Computed properties of BaSrRhH5 (Imm2)

BaSrRhH5 was derived from Sr2IrH5 (I4mm; itself a constructed crystal) by replacing Ir by Rh, then replacing 50% of the Sr by Ba in an ordered pattern.

The geometry is from HSE06 (VASP, 520 eV cutoff) under symmetry constraints. Values from r2SCAN (VASP) and the machine-learned potential SevenNet-l3i5 follow a separate relaxation.

Computing times, on virtual CPUs of a shared Intel Xeon server
Method | k-points | One run
HSE06 (VASP) | 3×3×3 | not given
r2SCAN (VASP) | 6×6×6 | not given
MS2 (GPAW) | 6×6×6 | 2.6 min on 2 CPUs
DD-PBE0 (VASP) | 4×4×4 | not given
SevenNet-l3i5 | n/a | under 1 s on 1 CPU
PBEsol+DMFT (w2dynamics) | 8×8×8 | not given
One run is the wall time to compute the 8-atom cell from scratch, at fixed geometry with those k-points, plus any analysis of its bands, orbitals and charges, which differs between methods. One run of DD-PBE0 (VASP) leaves out the run for its permittivity. Semilocal runs correct the energies, forces and stresses of HSE06 (VASP) for a coarse k-mesh, and a single run's time leaves them out. DMFT's k-points and times are for primitive cells, which can have fewer atoms, and one run covers its bands and all the iterations of its loop.

The HSE06 k-mesh is coarse, which can put its gap about 0.05 eV off. A review of the runs doubts the band gap from HSE06 (VASP), as the k-points may have missed a band edge, or a crossing of bands.

The crystal is orthorhombic (Imm2). Its primitive cell in JSON:
{"lattice_angstrom": [[-2.6893, 3.9767, -2.8008], [2.6893, 3.9767, 2.8008], [2.6893, -3.9767, -2.8008]], "species": ["H", "H", "H", "H", "H", "Ba", "Sr", "Rh"], "fractional": [[0.0159, 0.0159, 0.0], [0.4704, 0.4745, 0.4314], [0.4704, 0.039, 0.9959], [0.043, 0.039, 0.5686], [0.043, 0.4745, 0.0041], [0.5061, 0.0061, 0.5], [0.0021, 0.5021, 0.5], [0.2432, 0.2432, 0.0]]}

Property | HSE06 | r2SCAN | SevenNet-l3i5
Band gap (eV) | 1.02 | 0.67 | n/a
Formation energy (eV/atom) | −0.659 | −0.643 | −0.523
Volume per atom (Å³) | 14.98 | 15.03 | 15.18
Bulk modulus (GPa) | n/a | n/a | 40
Harmonic-mean electron mass (m_e) | 0.625 | 0.663 | n/a

In HSE06 the gap is indirect. Dynamical mean-field theory (PBEsol+DMFT in w2dynamics; U = 4.5 eV and J = 0.67 eV on Rh d) describes the paramagnet at 600 K. Such results depend on U and J, and a gap is typically 0.6 eV off. The paramagnet is an insulator, whose states are 37% Rh d just below the gap and 21% just above. It has a gap of about 0.5 eV and no large unscreened d moment.

At 0 K, PBEsol in the program GPAW finds no imaginary vibration at the zone centre.